Relaxed structures from a DFT study of these cases:
- the reaction O-H* + Hf(NMe2)4 → O-Hf(NMe2)3* + HNMe2 (Hf(NMe2)4 = tetrakis(dimethylamido)hafnium) at a full inhibitor layer of acetylacetone (enol) (bound by Hacac + OH* → C5H7O2* + H2O; 3.1 per nm²), less one molecule per cell, on amorphous Ta2O5 with 4.7 OH per nm²
- the reaction [C5H7O2]* + Hf(NMe2)4 → NMe2* + [C5H7O2]Hf(NMe2)3* (Hf(NMe2)4 = tetrakis(dimethylamido)hafnium) at a full inhibitor layer of acetylacetone (enol) (bound by Hacac + OH* → C5H7O2* + H2O; 3.1 per nm²), less one molecule per cell, on amorphous Ta2O5 with 4.7 OH per nm²
- tetrakis(dimethylamido)hafnium adsorbed on a full inhibitor layer of acetylacetone (enol) (bound by Hacac + OH* → C5H7O2* + H2O; 3.1 per nm²), less one molecule per cell, on amorphous Ta2O5 with 4.7 OH per nm²
- the reaction [C5H7O2]* + Hf(NMe2)4 → NMe2* + [C5H7O2]Hf(NMe2)3* (Hf(NMe2)4 = tetrakis(dimethylamido)hafnium) at a full inhibitor layer of acetylacetone (enol) (bound by Hacac + OH* → C5H7O2* + H2O; 3.1 per nm²) on amorphous Ta2O5 with 4.7 OH per nm²
- the reaction O-H* + Hf(NMe2)4 → O-Hf(NMe2)3* + HNMe2 (Hf(NMe2)4 = tetrakis(dimethylamido)hafnium) at a full inhibitor layer of acetylacetone (enol) (bound by Hacac + OH* → C5H7O2* + H2O; 3.1 per nm²) on amorphous Ta2O5 with 4.7 OH per nm²
- tetrakis(dimethylamido)hafnium adsorbed on a full inhibitor layer of acetylacetone (enol) (bound by Hacac + OH* → C5H7O2* + H2O; 3.1 per nm²) on amorphous Ta2O5 with 4.7 OH per nm²

They can include metastable forms and reference structures, such as a clean host or a free molecule. Learned potentials proposed many of the starting structures, and made any amorphous part.

A slab (C23H54HfN4O69Ta24), relaxed in r2SCAN+rVV10 with the first 49 atoms held:
175
Lattice="11.1278 0 0 -0.443 11.4116 0 0 0 32.5" pbc="T T F"
H 3.724 9.519 6
H 2.882 7.387 6.176
O 2.842 9.295 6.318
O 2.924 6.495 6.567
H 0.595 9.244 6.573
H 1.854 0.684 7.546
O 0.745 9.534 7.479
H 6.773 5.905 7.679
O 9.882 7.999 7.74
O 7.698 6.181 7.752
O 4.599 10.291 7.785
O 2.536 0.328 8.125
O 4.84 5.154 8.054
Ta 2.679 9.712 8.248
Ta 3.183 6.081 8.387
O 7.596 0.341 8.471
O 9.711 10.951 8.577
H 5.228 4.593 8.747
O 1.61 5.16 8.701
O 10.525 2.332 8.774
O 10.202 5.142 8.752
Ta 9.133 6.652 8.841
O 3.209 7.957 8.753
Ta 5.841 0.005 9.033
O 1.934 2.64 8.963
Ta 10.502 9.309 9.037
O 4.866 1.625 9.154
Ta 9.224 1.087 9.33
Ta 0.371 3.85 9.551
O 7.918 2.576 9.663
O 1.227 9.525 9.707
Ta 3.028 1.444 9.814
O 8.508 8.423 9.819
O 3.427 10.754 9.916
O -0.254 7.551 10.129
O 3.652 5.793 10.381
O 8.093 5.995 10.474
O 5.946 4.169 10.618
O 5.814 10.594 10.649
Ta 7.89 4.029 10.814
O 9.86 3.814 10.904
O 9.649 0.663 11.041
O 5.704 8.032 10.97
O 10.435 9.963 11.014
O 1.763 1.004 11.234
O 3.557 2.826 11.165
O 1.224 3.877 11.188
Ta 7.494 7.897 11.373
O 2.809 8.551 11.393
Ta 4.336 4.613 11.55
Ta 0.818 8.446 11.559
Ta 4.33 9.589 11.616
Ta 0.249 0.007 12.208
O -0.06 2.023 12.538
O 7.719 9.355 12.514
O 7.987 3.485 12.563
O 1.381 6.792 12.57
Ta 1.963 2.691 12.702
O 1.019 9.982 12.69
O 3.76 11.074 12.687
O 10.332 8.042 12.787
O 5.361 5.545 12.881
Ta 10.005 3.557 12.984
O 2.938 4.58 12.98
O 9.93 5.405 12.993
O 7.718 6.794 13.028
O 4.751 8.763 13.321
O 3.654 2.249 13.582
O 1.642 0.879 13.684
O 9.823 11.07 13.73
O 0.756 3.915 13.781
O 7.332 0.088 14.074
Ta 1.735 5.759 14.065
Ta 9.66 6.964 14.115
Ta 8.288 10.186 14.215
Ta 3.471 0.482 14.302
Ta 6.519 5.878 14.323
O 9.312 3.149 14.73
O 2.947 7.014 14.843
O 0.147 6.47 15.008
O 8.71 8.431 14.959
O 2.991 9.986 15.004
O 6.409 4.116 15.055
Ta 4.124 8.515 15.069
O 8.332 5.691 15.258
O 5.071 0.71 15.427
O 5.612 7.038 15.387
O 2.376 4.381 15.679
O 5.746 9.625 15.725
Ta 6.841 0.317 15.934
O 2.578 1.329 16.002
Ta 8.048 3.778 15.982
H 6.383 9.03 16.142
O 8.093 10.704 16.076
O 7.527 2.004 16.463
H 1.347 8.036 16.49
C 2.8 4.275 16.865
H 1.315 9.741 16.872
C 2.944 1.732 17.155
O 3.831 8.546 17.191
O 9.506 4.15 17.347
H 4.015 5.961 17.277
H 7.767 7.317 17.296
C 1.451 8.746 17.311
H 2.295 6.269 17.381
C 3.049 3.066 17.553
O 6.916 4.476 17.647
C 3.065 5.541 17.622
H 8.271 9.61 17.552
H 3.308 11.258 17.664
H 9.417 11.312 17.746
H 6.282 8.187 17.804
C 2.804 8.692 17.942
H 5.335 10.5 17.921
O 6.027 11.182 17.908
H 0.671 8.586 18.047
C 7.296 7.911 18.087
C 3.221 0.657 18.162
H 10.15 1.579 18.153
H 9.871 7.944 18.258
N 8.1 9.093 18.426
H 2.266 0.25 18.509
H 0.312 5.596 18.454
C 10.091 0.565 18.576
H 3.377 3.196 18.577
C 9.599 4.588 18.556
H 3.115 5.391 18.699
H 0.458 3.895 18.847
H 11.103 0.322 18.948
C 7.184 4.785 18.851
H 3.79 1.003 19.023
C -0.137 4.791 19.043
H 7.216 7.304 18.985
C 9.387 8.636 18.96
H 10.038 9.488 19.147
C 8.493 4.866 19.345
H 5.526 6.018 19.321
C 2.897 8.844 19.33
H 6.209 1.925 19.353
N 9.107 0.495 19.639
H 5.279 4.313 19.638
O 5.193 9.345 19.575
C 6.009 5.119 19.712
H 9.216 8.117 19.903
H 1.962 8.833 19.875
Hf 6.997 10.689 19.872
H -0.102 5.05 20.099
C 4.047 9.142 20.081
H 9.532 2.484 20.223
C 6.097 1.942 20.441
H 8.648 5.182 20.367
C 9.473 1.471 20.649
H 5.056 2.234 20.67
H 6.74 2.75 20.831
H 6.288 5.277 20.752
N 6.439 0.671 21.03
H 10.467 1.251 21.076
H 6.286 7.804 21.078
N 7.536 9.447 21.441
H 8.751 1.493 21.465
C 3.9 9.235 21.575
H 7.906 7.372 21.655
C 7.088 8.112 21.747
H 2.913 9.594 21.863
H 4.027 8.236 22.004
H 4.673 9.879 21.985
H 9.481 9.135 22.231
H 8.961 10.825 22.162
C 8.613 9.808 22.342
C 6.257 0.723 22.461
H 5.205 0.901 22.738
H 6.72 8.03 22.784
H 6.84 1.545 22.914
H 6.14 11.203 22.925
H 8.296 9.742 23.396

A slab (C23H54HfN4O69Ta24), relaxed in r2SCAN+rVV10 with the first 49 atoms held:
175
Lattice="11.1278 0 0 -0.443 11.4116 0 0 0 32.5" pbc="T T F"
H 3.724 9.519 6
H 2.882 7.387 6.176
O 2.842 9.295 6.318
O 2.924 6.495 6.567
H 0.595 9.244 6.573
H 1.854 0.684 7.546
O 0.745 9.534 7.479
H 6.773 5.905 7.679
O 9.882 7.999 7.74
O 7.698 6.181 7.752
O 4.599 10.291 7.785
O 2.536 0.328 8.125
O 4.84 5.154 8.054
Ta 2.679 9.712 8.248
Ta 3.183 6.081 8.387
O 7.596 0.341 8.471
O 9.711 10.951 8.577
H 5.228 4.593 8.747
O 1.61 5.16 8.701
O 10.525 2.332 8.774
O 10.202 5.142 8.752
Ta 9.133 6.652 8.841
O 3.209 7.957 8.753
Ta 5.841 0.005 9.033
O 1.934 2.64 8.963
Ta 10.502 9.309 9.037
O 4.866 1.625 9.154
Ta 9.224 1.087 9.33
Ta 0.371 3.85 9.551
O 7.918 2.576 9.663
O 1.227 9.525 9.707
Ta 3.028 1.444 9.814
O 8.508 8.423 9.819
O 3.427 10.754 9.916
O -0.254 7.551 10.129
O 3.652 5.793 10.381
O 8.093 5.995 10.474
O 5.946 4.169 10.618
O 5.814 10.594 10.649
Ta 7.89 4.029 10.814
O 9.86 3.814 10.904
O 9.649 0.663 11.041
O 5.704 8.032 10.97
O 10.435 9.963 11.014
O 1.763 1.004 11.234
O 3.557 2.826 11.165
O 1.224 3.877 11.188
Ta 7.494 7.897 11.373
O 2.809 8.551 11.393
Ta 4.338 4.615 11.552
Ta 0.822 8.447 11.555
Ta 4.334 9.59 11.639
Ta 0.249 0.007 12.205
O -0.065 2.019 12.536
O 7.735 9.356 12.516
O 7.984 3.483 12.562
O 1.359 6.784 12.555
Ta 1.962 2.696 12.694
O 1.019 9.985 12.688
O 3.768 11.119 12.657
O 10.329 8.059 12.794
O 5.356 5.545 12.896
Ta 10.008 3.556 12.979
O 2.931 4.587 12.965
O 9.931 5.411 12.974
O 7.714 6.798 13.023
O 4.752 8.805 13.35
O 3.643 2.281 13.593
O 1.641 0.884 13.678
O 9.832 11.073 13.747
O 0.753 3.911 13.775
O 7.316 0.021 14.068
Ta 1.734 5.756 14.051
Ta 9.672 6.951 14.106
Ta 8.314 10.152 14.213
Ta 3.464 0.494 14.277
Ta 6.507 5.923 14.333
O 9.317 3.17 14.718
O 2.969 6.996 14.77
O 2.99 10.022 14.918
O 0.148 6.464 15.01
O 8.711 8.412 14.967
O 6.376 4.187 15.123
Ta 4.076 8.529 15.118
O 8.327 5.707 15.243
O 5.056 0.74 15.441
O 5.634 7.12 15.395
O 2.385 4.368 15.668
Ta 6.813 0.301 15.899
H 1.002 8.613 15.938
O 5.599 9.668 15.929
O 2.551 1.259 16.014
Ta 8.051 3.8 15.975
O 8.041 10.638 16.09
H 6.281 9.053 16.225
O 7.532 2.007 16.328
H 1.291 10.231 16.537
C 2.935 4.244 16.799
C 1.11 9.201 16.851
C 3.006 1.689 17.129
H 4.321 5.818 17.108
O 3.387 8.476 17.064
O 9.618 4.221 17.216
H 2.655 6.277 17.359
H 0.182 9.162 17.408
C 3.177 3.024 17.482
C 3.367 5.476 17.521
H 7.946 9.545 17.465
H 9.803 0.274 17.562
C 2.256 8.686 17.671
H 3.496 11.259 17.674
O 7.059 4.355 17.752
H 9.384 7.759 17.846
H 10.389 1.9 17.867
H 6.839 7.395 17.864
H 0.405 5.873 17.952
O 6.265 11.406 17.995
C 3.358 0.643 18.147
C 10.291 0.903 18.315
H 5.813 8.761 18.344
H 6.032 0.56 18.393
C 9.791 4.771 18.366
N 7.9 9.157 18.425
H 2.445 0.172 18.524
H 0.181 0.512 18.473
H 3.6 3.166 18.468
H 0.714 4.257 18.554
H 3.504 5.315 18.587
C 6.748 8.244 18.552
C 0.069 5.131 18.685
C 9.162 8.448 18.669
H 9.973 9.168 18.766
C 7.415 4.731 18.919
H 3.897 1.058 18.997
C 2.065 8.456 19.018
C 8.746 5.003 19.251
H 1.08 8.693 19.404
N 9.541 0.926 19.562
H 5.629 5.672 19.607
H 6.702 7.865 19.574
H 9.087 7.894 19.602
H 0.182 5.537 19.688
O 4.149 7.546 19.723
Hf 7.608 10.992 19.73
C 6.323 4.886 19.922
H 4.59 10.23 19.904
H 5.754 3.953 19.964
C 3.001 7.923 19.972
H 8.971 5.389 20.235
H 10.17 2.805 20.301
C 10.179 1.74 20.568
H 0.105 1.448 20.705
C 4.721 10.779 20.84
N 6.42 0.089 20.858
H 6.707 5.127 20.911
H 10.485 10.471 20.867
H 4.302 0.042 20.956
N 8.493 9.947 21.287
H 1.638 7.118 21.441
C 2.476 7.82 21.395
H 10.279 8.801 21.427
H 9.68 1.628 21.533
C 9.912 9.836 21.545
H 2.095 8.785 21.74
H 4.657 10.045 21.66
H 8.044 8.007 22.024
H 6.684 9.142 22
C 6.58 0.835 22.088
H 7.534 1.367 22.1
H 3.268 7.477 22.057
H 5.784 1.584 22.209
C 7.761 9.065 22.169
H 10.158 10.134 22.577
H 6.553 0.18 22.973
H 7.953 9.295 23.229

A slab (C23H54HfN4O69Ta24), relaxed in r2SCAN+rVV10 with the first 49 atoms held:
175
Lattice="11.1278 0 0 -0.443 11.4116 0 0 0 32.5" pbc="T T F"
H 3.724 9.519 6
H 2.882 7.387 6.176
O 2.842 9.295 6.318
O 2.924 6.495 6.567
H 0.595 9.244 6.573
H 1.854 0.684 7.546
O 0.745 9.534 7.479
H 6.773 5.905 7.679
O 9.882 7.999 7.74
O 7.698 6.181 7.752
O 4.599 10.291 7.785
O 2.536 0.328 8.125
O 4.84 5.154 8.054
Ta 2.679 9.712 8.248
Ta 3.183 6.081 8.387
O 7.596 0.341 8.471
O 9.711 10.951 8.577
H 5.228 4.593 8.747
O 1.61 5.16 8.701
O 10.525 2.332 8.774
O 10.202 5.142 8.752
Ta 9.133 6.652 8.841
O 3.209 7.957 8.753
Ta 5.841 0.005 9.033
O 1.934 2.64 8.963
Ta 10.502 9.309 9.037
O 4.866 1.625 9.154
Ta 9.224 1.087 9.33
Ta 0.371 3.85 9.551
O 7.918 2.576 9.663
O 1.227 9.525 9.707
Ta 3.028 1.444 9.814
O 8.508 8.423 9.819
O 3.427 10.754 9.916
O -0.254 7.551 10.129
O 3.652 5.793 10.381
O 8.093 5.995 10.474
O 5.946 4.169 10.618
O 5.814 10.594 10.649
Ta 7.89 4.029 10.814
O 9.86 3.814 10.904
O 9.649 0.663 11.041
O 5.704 8.032 10.97
O 10.435 9.963 11.014
O 1.763 1.004 11.234
O 3.557 2.826 11.165
O 1.224 3.877 11.188
Ta 7.494 7.897 11.373
O 2.809 8.551 11.393
Ta 4.345 4.622 11.551
Ta 0.811 8.444 11.559
Ta 4.318 9.621 11.651
Ta 0.247 0.006 12.209
O -0.064 2.017 12.537
O 1.34 6.773 12.525
O 7.739 9.401 12.477
O 7.986 3.469 12.554
Ta 1.965 2.692 12.694
O 0.999 9.977 12.704
O 3.74 11.117 12.68
O 10.304 8.052 12.793
O 5.354 5.594 12.863
Ta 10.008 3.55 12.985
O 2.939 4.581 12.966
O 9.917 5.409 12.975
O 7.706 6.837 13.028
O 4.821 8.885 13.392
O 3.642 2.264 13.587
O 1.634 0.876 13.688
O 9.774 11.09 13.718
O 0.75 3.919 13.762
Ta 1.752 5.767 14.03
Ta 9.676 6.932 14.118
Ta 8.297 10.097 14.167
Ta 3.442 0.502 14.335
Ta 6.501 5.924 14.324
O 6.816 11.278 14.302
O 9.304 3.161 14.72
O 2.981 7.034 14.701
O 6.38 4.139 14.987
O 0.159 6.465 15.002
O 8.737 8.435 14.985
O 2.963 10.028 14.958
Ta 4.11 8.544 15.12
O 8.316 5.706 15.216
O 5.603 7.098 15.388
O 5.033 0.76 15.523
O 2.375 4.391 15.634
O 2.542 1.349 16.009
Ta 7.993 3.768 15.952
Ta 6.715 0.257 16.129
O 5.469 9.693 16.239
O 8.16 10.653 16.158
O 7.461 2.001 16.396
H 0.801 7.958 16.735
H 1.039 9.688 16.672
C 2.717 4.296 16.849
H 8.388 10.042 16.865
O 3.374 8.376 17.01
H 9.552 1.058 17.221
C 2.89 1.763 17.168
H 5.361 9.373 17.171
O 9.428 4.18 17.31
H 3.846 6.015 17.312
H 2.119 6.269 17.294
C 1.073 8.823 17.346
H 10.955 2.08 17.515
O 6.863 4.651 17.5
C 2.959 3.1 17.556
C 2.891 5.571 17.603
H 3.908 -0.001 17.748
H 11.09 0.331 17.698
C 10.413 1.191 17.87
C 2.469 8.703 17.861
O 6.927 0.014 18.108
C 3.187 0.7 18.173
H 0.354 8.967 18.151
H 2.27 0.135 18.358
C 9.537 4.883 18.387
H 0.196 5.985 18.414
H 8.087 8.571 18.419
H 9.319 9.878 18.46
H 6.058 10.653 18.543
H 3.239 3.247 18.591
H 0.428 4.247 18.598
C 7.146 5.307 18.557
H 2.874 5.443 18.684
H 5.703 6.838 18.758
C 10.922 5.084 18.889
O 5.131 9.218 18.898
H 6.982 2.56 18.992
C 8.453 5.462 19.024
H 3.561 1.085 19.121
C 8.78 9.139 19.069
H 5.147 5.235 19.243
C 2.786 8.97 19.178
N 10.024 1.315 19.261
C 5.994 5.917 19.276
H 9.541 8.417 19.413
H 5.301 2.491 19.494
H 0.695 2.377 19.592
C 4.107 9.225 19.63
C 6.336 2.544 19.875
H 8.622 6.027 19.93
H 1.973 9.146 19.87
H -0.183 5.228 19.968
H 0.745 0.704 20.137
C 0.085 1.586 20.055
Hf 8.379 0.418 20.191
N 8.122 9.786 20.173
H 6.243 6.166 20.306
H 6.444 3.513 20.391
N 6.672 1.447 20.743
H 6.839 8.208 20.736
H 10.96 1.9 21.067
C 7.641 8.838 21.143
C 4.289 9.567 21.083
H 5.055 10.335 21.179
H 8.449 8.169 21.486
H 4.645 8.679 21.613
H 3.363 9.896 21.554
H 4.79 1.262 21.694
C 5.854 1.438 21.926
H 7.251 9.357 22.022
H 9.805 10.179 22.04
N 9.108 0.529 22.105
H 5.9 2.4 22.466
H 8.251 2.4 22.526
H 6.182 0.658 22.618
C 9.641 11.042 22.686
H 11.054 0.133 22.834
C 8.951 1.687 22.961
H 9.913 2.206 23.113
H 9.321 10.679 23.676
H 8.585 1.41 23.962

A slab (C23H54HfN4O69Ta24), relaxed in r2SCAN+rVV10 with the first 49 atoms held:
175
Lattice="11.1278 0 0 -0.443 11.4116 0 0 0 32.5" pbc="T T F"
H 3.724 9.519 6
H 2.882 7.387 6.176
O 2.842 9.295 6.318
O 2.924 6.495 6.567
H 0.595 9.244 6.573
H 1.854 0.684 7.546
O 0.745 9.534 7.479
H 6.773 5.905 7.679
O 9.882 7.999 7.74
O 7.698 6.181 7.752
O 4.599 10.291 7.785
O 2.536 0.328 8.125
O 4.84 5.154 8.054
Ta 2.679 9.712 8.248
Ta 3.183 6.081 8.387
O 7.596 0.341 8.471
O 9.711 10.951 8.577
H 5.228 4.593 8.747
O 1.61 5.16 8.701
O 10.525 2.332 8.774
O 10.202 5.142 8.752
Ta 9.133 6.652 8.841
O 3.209 7.957 8.753
Ta 5.841 0.005 9.033
O 1.934 2.64 8.963
Ta 10.502 9.309 9.037
O 4.866 1.625 9.154
Ta 9.224 1.087 9.33
Ta 0.371 3.85 9.551
O 7.918 2.576 9.663
O 1.227 9.525 9.707
Ta 3.028 1.444 9.814
O 8.508 8.423 9.819
O 3.427 10.754 9.916
O -0.254 7.551 10.129
O 3.652 5.793 10.381
O 8.093 5.995 10.474
O 5.946 4.169 10.618
O 5.814 10.594 10.649
Ta 7.89 4.029 10.814
O 9.86 3.814 10.904
O 9.649 0.663 11.041
O 5.704 8.032 10.97
O 10.435 9.963 11.014
O 1.763 1.004 11.234
O 3.557 2.826 11.165
O 1.224 3.877 11.188
Ta 7.494 7.897 11.373
O 2.809 8.551 11.393
Ta 4.343 4.617 11.552
Ta 0.812 8.447 11.564
Ta 4.32 9.611 11.639
Ta 0.236 0.012 12.209
O -0.066 2.028 12.521
O 7.753 9.388 12.483
O 7.985 3.511 12.566
O 1.366 6.782 12.555
Ta 1.96 2.689 12.696
O 1.005 9.986 12.696
O 3.719 11.091 12.679
O 10.331 8.058 12.807
O 5.38 5.545 12.877
Ta 10.022 3.57 12.975
O 2.945 4.578 12.974
O 9.951 5.427 12.982
O 7.731 6.834 13.03
O 4.815 8.86 13.375
O 3.615 2.241 13.597
O 1.6 0.873 13.685
O 9.763 11.091 13.71
O 0.761 3.916 13.778
Ta 1.761 5.765 14.05
Ta 9.691 6.949 14.136
Ta 8.28 10.113 14.18
Ta 3.401 0.463 14.321
Ta 6.537 5.896 14.323
O 6.813 11.286 14.256
O 9.311 3.135 14.69
O 2.998 7.007 14.751
O 0.174 6.468 15.026
O 8.745 8.447 15.001
O 2.965 9.992 14.984
O 6.403 4.155 15.096
Ta 4.136 8.53 15.106
O 8.362 5.692 15.222
O 5.638 7.073 15.366
O 5.004 0.783 15.451
O 2.409 4.358 15.674
O 2.491 1.252 16.02
Ta 8.065 3.755 15.97
Ta 6.677 0.306 16.089
O 5.571 9.656 16.086
O 8.152 10.724 16.17
O 7.5 2.012 16.395
C 2.999 4.21 16.784
H 8.418 10.128 16.876
H 4.482 5.698 17.045
H 5.604 9.29 16.999
H 1.203 9.539 16.972
C 2.951 1.666 17.142
O 3.552 8.364 17.07
O 9.668 4.092 17.192
H 0.959 7.833 17.248
H 2.848 6.264 17.269
C 3.199 2.991 17.476
C 3.51 5.433 17.472
H 0.739 5.472 17.485
O 7.158 4.628 17.66
C 1.318 8.75 17.724
H 3.417 11.253 17.71
H 10.679 11.219 17.865
O 6.515 0.055 17.974
H 9.579 0.657 18.033
C 2.772 8.637 18.048
C 9.932 4.977 18.089
C 3.22 0.602 18.159
H 2.274 0.117 18.414
C 0.245 5.143 18.403
H 9.607 9.033 18.406
H 3.647 3.119 18.453
H 3.631 5.293 18.545
H 5.949 10.632 18.465
C 10.441 0.272 18.592
C 7.589 5.418 18.565
H 0.717 8.986 18.602
H 0.683 4.173 18.655
C 8.947 5.704 18.741
H 7.999 9.747 18.706
O 5.558 9.004 18.816
H 5.941 6.695 18.882
H 10.97 1.137 19.014
H 3.691 0.977 19.064
H 0.424 5.861 19.201
C 8.985 9.553 19.154
C 3.249 8.83 19.337
H 8.428 2.867 19.449
C 6.561 6.008 19.464
H 9.239 6.403 19.512
N 9.62 10.751 19.65
C 4.621 8.994 19.655
H 5.915 5.212 19.839
H 7.811 1.278 19.888
H 8.804 8.848 19.971
H 2.524 8.969 20.127
C 8.115 2.247 20.301
H 7.008 6.556 20.292
H 7.216 2.71 20.737
H 1.43 11.181 20.726
H 9.955 4.053 21.065
C 4.999 9.198 21.1
H 5.809 9.926 21.168
N 9.172 2.102 21.288
Hf 9.94 0.236 21.471
H 5.386 8.252 21.494
H 4.159 9.505 21.722
C 1.959 0.063 21.774
H 2.637 0.929 21.826
C 9.586 3.366 21.843
N 0.66 0.36 22.327
H 2.008 10.65 22.316
H 8.754 3.876 22.353
H 9.59 9.001 22.374
H 10.389 3.224 22.57
H 7.923 8.517 22.719
N 8.276 10.61 22.729
C 8.705 9.249 22.977
H 7.298 0.602 23.34
H 6.312 10.329 23.461
C 7.177 10.998 23.58
C 0.737 0.72 23.728
H 1.338 1.629 23.884
H 8.978 9.083 24.031
H 10.866 0.911 24.136
H 0.749 11.332 24.334
H 7.456 10.97 24.645

A slab (C15H30O69Ta24), relaxed in r2SCAN+rVV10 with the first 49 atoms held:
138
Lattice="11.1278 0 0 -0.443 11.4116 0 0 0 30" pbc="T T F"
H 3.724 9.519 6
H 2.882 7.387 6.176
O 2.842 9.295 6.318
O 2.924 6.495 6.567
H 0.595 9.244 6.573
H 1.854 0.684 7.546
O 0.745 9.534 7.479
H 6.773 5.905 7.679
O 9.882 7.999 7.74
O 7.698 6.181 7.752
O 4.599 10.291 7.785
O 2.536 0.328 8.125
O 4.84 5.154 8.054
Ta 2.679 9.712 8.248
Ta 3.183 6.081 8.387
O 7.596 0.341 8.471
O 9.711 10.951 8.577
H 5.228 4.593 8.747
O 1.61 5.16 8.701
O 10.525 2.332 8.774
O 10.202 5.142 8.752
Ta 9.133 6.652 8.841
O 3.209 7.957 8.753
Ta 5.841 0.005 9.033
O 1.934 2.64 8.963
Ta 10.502 9.309 9.037
O 4.866 1.625 9.154
Ta 9.224 1.087 9.33
Ta 0.371 3.85 9.551
O 7.918 2.576 9.663
O 1.227 9.525 9.707
Ta 3.028 1.444 9.814
O 8.508 8.423 9.819
O 3.427 10.754 9.916
O -0.254 7.551 10.129
O 3.652 5.793 10.381
O 8.093 5.995 10.474
O 5.946 4.169 10.618
O 5.814 10.594 10.649
Ta 7.89 4.029 10.814
O 9.86 3.814 10.904
O 9.649 0.663 11.041
O 5.704 8.032 10.97
O 10.435 9.963 11.014
O 1.763 1.004 11.234
O 3.557 2.826 11.165
O 1.224 3.877 11.188
Ta 7.494 7.897 11.373
O 2.809 8.551 11.393
Ta 4.344 4.616 11.55
Ta 0.813 8.447 11.561
Ta 4.316 9.621 11.635
Ta 0.23 0.01 12.214
O -0.066 2.026 12.517
O 1.362 6.77 12.541
O 7.754 9.381 12.501
O 7.983 3.514 12.566
Ta 1.959 2.683 12.692
O 1 9.982 12.699
O 3.716 11.096 12.675
O 10.332 8.054 12.806
O 5.384 5.532 12.882
Ta 10.023 3.566 12.973
O 2.947 4.572 12.973
O 9.956 5.422 12.979
O 7.734 6.827 13.03
O 4.83 8.872 13.367
O 3.611 2.239 13.604
O 1.597 0.869 13.677
O 9.748 11.09 13.711
O 0.764 3.909 13.78
Ta 1.764 5.762 14.036
Ta 9.692 6.943 14.132
Ta 8.275 10.105 14.202
Ta 3.396 0.461 14.328
Ta 6.542 5.888 14.325
O 6.794 11.255 14.296
O 9.304 3.116 14.681
O 3.004 7.01 14.714
O 0.178 6.46 15.017
O 8.752 8.44 15.012
O 2.962 9.986 14.965
O 6.406 4.156 15.12
Ta 4.141 8.531 15.087
O 8.37 5.682 15.219
O 5.645 7.081 15.351
O 4.992 0.776 15.468
O 2.429 4.359 15.694
O 2.456 1.211 16.013
Ta 8.077 3.743 15.973
Ta 6.661 0.298 16.126
O 5.538 9.647 16.123
O 8.149 10.725 16.21
O 7.487 2.01 16.405
C 3.092 4.157 16.749
H 3.635 6.218 16.863
H 0.956 7.712 16.923
H 1.085 9.452 16.889
H 8.418 10.138 16.92
O 3.498 8.329 17.033
H 5.514 9.303 17.044
C 2.904 1.62 17.145
O 9.728 4.069 17.147
H 4.874 5.085 17.428
C 3.803 5.301 17.402
C 3.214 2.932 17.458
H 0.829 5.46 17.459
C 1.207 8.578 17.54
O 7.236 4.634 17.681
H 3.293 11.182 17.75
O 6.468 0.041 17.999
C 2.639 8.523 17.96
C 10.026 4.921 18.062
C 3.103 0.551 18.174
H 2.134 0.095 18.396
H 3.698 3.049 18.42
C 0.348 5.06 18.355
H 3.471 5.418 18.438
H 0.525 8.657 18.385
H 0.788 4.074 18.521
H 5.874 10.641 18.519
C 7.699 5.426 18.572
C 9.065 5.654 18.749
H 6.165 6.854 18.844
O 5.356 9.033 18.902
H 3.554 0.918 19.093
H 0.543 5.716 19.202
C 3.032 8.707 19.279
C 6.693 6.102 19.438
H 9.384 6.341 19.518
C 4.371 8.949 19.678
H 5.952 5.375 19.775
H 2.257 8.783 20.03
H 7.154 6.598 20.289
C 4.641 9.163 21.148
H 5.208 10.086 21.278
H 5.275 8.347 21.507
H 3.736 9.197 21.751
